Relaxed surfaces of V3Nb4Mn11 (P-3m1)

Miller indices refer to the conventional cell with roughly a = 5.0 Å, c = 11.8 Å. A slab's termination, or an adsorbate's site, needn't be the most stable one. Unless it was free, the lattice is the bulk crystal's, which may come from another functional.

A (11-21) slab (55 Mn, 20 Nb and 15 V atoms, net moment 37.6 μB), relaxed in r2SCAN with the first 32 atoms held:
90
Lattice="8.5838 0 0 -4.1901 12.1003 0 0 0 26.5887" pbc="T T F"
Nb 2.966 10.977 11.128
Mn 2.873 0.287 11.448
V 7.166 1.706 11.747
Mn 1.45 2.17 11.84
Mn -0.611 8.285 11.794
Mn 3.687 8.278 11.801
Nb 4.311 2.649 11.947
Mn 0.053 4.147 12.224
Nb 4.379 5.646 12.502
Mn 5.003 0.017 12.648
Mn -1.344 6.125 12.609
Mn 0.717 0.01 12.655
V 1.524 6.589 12.702
Mn -2.767 8.008 13
Nb 1.534 9.419 13.321
Mn 2.199 3.876 13.433
Mn 6.491 3.876 13.433
V 4.396 9.926 13.433
Nb -1.325 10.433 13.545
Mn 2.975 11.844 13.866
V 2.875 1.162 14.164
Mn -0.605 7.734 14.218
Mn 3.681 7.741 14.211
Mn 5.742 1.626 14.257
Nb 0.02 2.105 14.364
Mn 4.346 3.604 14.642
Nb 0.087 5.102 14.919
Mn 2.949 5.582 15.026
V 5.817 6.045 15.119
Mn -3.478 11.574 15.065
Mn 0.82 11.567 15.072
Mn 1.526 7.464 15.418
Mn 0.004 5.074 7.286
Mn 4.487 1.342 7.663
Mn 1.24 1.681 7.695
Mn -1.398 7.211 7.652
Nb 4.363 6.738 8.042
Mn -2.789 9.192 8.022
V 1.503 7.468 8.131
V 4.399 11.132 8.398
Mn 2.256 4.659 8.452
Mn 6.453 4.965 8.571
Nb 1.452 10.511 8.594
Mn 7.151 0.945 8.736
Nb -1.358 11.496 8.865
Mn -0.597 8.823 9.275
Mn 3.612 8.919 9.256
Mn 5.687 2.689 9.542
V 2.872 2.209 9.567
Nb 0.069 3.261 9.635
Mn 4.381 4.657 9.886
Mn 0.691 0.589 10.139
Nb 0.118 6.153 10.132
Mn 5.037 0.502 10.177
Mn 2.983 6.608 10.223
V 5.8 7.153 10.305
Mn 1.533 8.535 10.589
Nb -2.767 9.983 10.894
Mn 2.219 4.423 11.049
Mn 6.503 4.429 11.019
V 0.094 10.45 11.06
Nb -2.764 8.867 15.741
V 0.113 9.386 15.788
Mn 2.164 3.331 15.903
Mn 6.505 3.313 15.859
Nb 2.956 9.906 15.964
Mn -1.354 11.266 16.232
V 7.247 0.686 16.581
Mn 1.476 1.222 16.693
Nb 4.358 1.58 16.743
Mn -0.628 7.238 16.678
Mn 3.699 7.217 16.707
Nb 4.34 4.597 17.129
Mn 0.029 3.242 17.29
Mn -1.34 5.096 17.308
V 1.561 5.54 17.342
Mn -3.476 10.979 17.558
Mn 0.773 11 17.566
Nb 1.559 8.356 17.992
Mn 5.825 6.848 18.109
Nb -1.243 9.282 18.24
Mn 6.207 2.935 18.418
V 2.688 0.142 18.54
V 4.393 8.752 18.454
Mn 2.453 3.011 18.574
Nb -0.118 1.094 18.814
Mn 2.934 10.709 18.881
Mn 5.56 0.58 19.159
Mn 3.222 6.233 19.164
Mn -0.102 6.371 19.192

A (20-21) slab (55 Mn, 20 Nb and 15 V atoms, net moment 37.2 μB), relaxed in r2SCAN with the first 33 atoms held:
90
Lattice="4.9551 0 0 -2.1239 24.0352 0 0 0 25.2131" pbc="T T F"
V 2.674 14.706 10.73
V 0.355 23.232 10.804
V 0.159 7.723 10.878
Mn 2.657 9.148 11.149
Mn -0.883 21.172 11.14
Mn 1.586 21.168 11.133
Nb 0.176 10.57 11.411
Mn 2.803 19.141 11.499
Nb 2.509 3.503 11.606
Mn 0.09 5.005 11.858
Mn -0.972 17.023 11.858
Mn 1.505 17.023 11.858
Nb 2.626 6.507 12.11
Mn 0.208 14.904 12.217
Nb 2.835 23.475 12.305
Mn 2.478 0.862 12.567
Mn -1.061 12.873 12.576
Mn 1.425 12.877 12.583
V 0.02 2.287 12.838
V 2.656 10.813 12.912
V 0.337 19.339 12.986
Mn 3.887 8.749 13.241
Mn 1.418 8.753 13.248
Mn 2.834 20.764 13.257
Nb 0.353 22.187 13.519
Mn 0.149 6.722 13.607
Nb 2.687 15.119 13.714
Mn 1.329 4.604 13.966
Mn 3.807 4.604 13.966
Mn 0.267 16.621 13.966
Nb 2.803 18.123 14.218
Mn 2.509 2.485 14.325
Nb 0.181 11.056 14.413
Mn 1.855 16.115 7.445
Mn 1.556 18.843 7.445
Mn 2.529 5.63 7.547
Mn -0.739 17.663 7.572
Mn -0.688 14.572 7.728
Nb -0.002 4.393 7.75
Mn 0.004 1.634 8.117
Nb 0.085 7.064 8.143
Nb 2.48 0.315 8.3
Mn 1.832 13.635 8.405
V -0.083 11.844 8.466
Mn 0.421 21.426 8.729
V 2.521 3.065 8.762
Mn 1.462 9.745 8.811
Mn 3.998 9.481 9.043
V 2.916 20.159 9.03
Mn 2.582 7.523 9.379
Nb 2.84 23.019 9.359
Mn 2.792 17.39 9.563
Nb 0.319 16.009 9.682
Mn 3.796 5.413 9.803
Mn 1.391 5.381 9.863
Mn 0.042 3.264 10.139
Nb 0.372 18.879 10.13
Nb 2.624 11.777 10.276
Mn 0.063 13.296 10.302
Mn 1.251 1.257 10.467
Mn 3.736 1.264 10.472
Mn 1.248 0.487 14.733
Mn 3.734 0.475 14.731
V 0.254 13.994 14.757
Mn 2.667 12.424 14.916
V 2.612 6.869 15.062
V 2.836 22.464 15.052
Mn 0.176 8.321 15.415
Mn -0.873 20.367 15.36
Mn 1.596 20.372 15.365
Nb 2.711 9.606 15.496
Nb -0.001 2.767 15.709
Mn 0.383 18.322 15.688
Mn -1.123 16.27 16.065
Mn 2.519 4.209 16.217
Nb 0.081 5.69 16.211
Mn 1.411 15.985 16.263
Nb 0.369 22.637 16.448
V 2.515 1.459 16.81
Mn 2.961 13.88 16.774
Mn 0.536 12.711 16.916
V 2.85 18.862 16.929
Mn 0.033 0.171 17.081
V 0.59 10.06 17.116
Mn 1.382 7.612 17.542
Mn 3.171 11.27 17.624
Nb 2.846 21.464 17.575
Mn 3.836 8.225 17.707
Mn 0.364 20.056 17.718
Mn 2.875 5.647 18.177
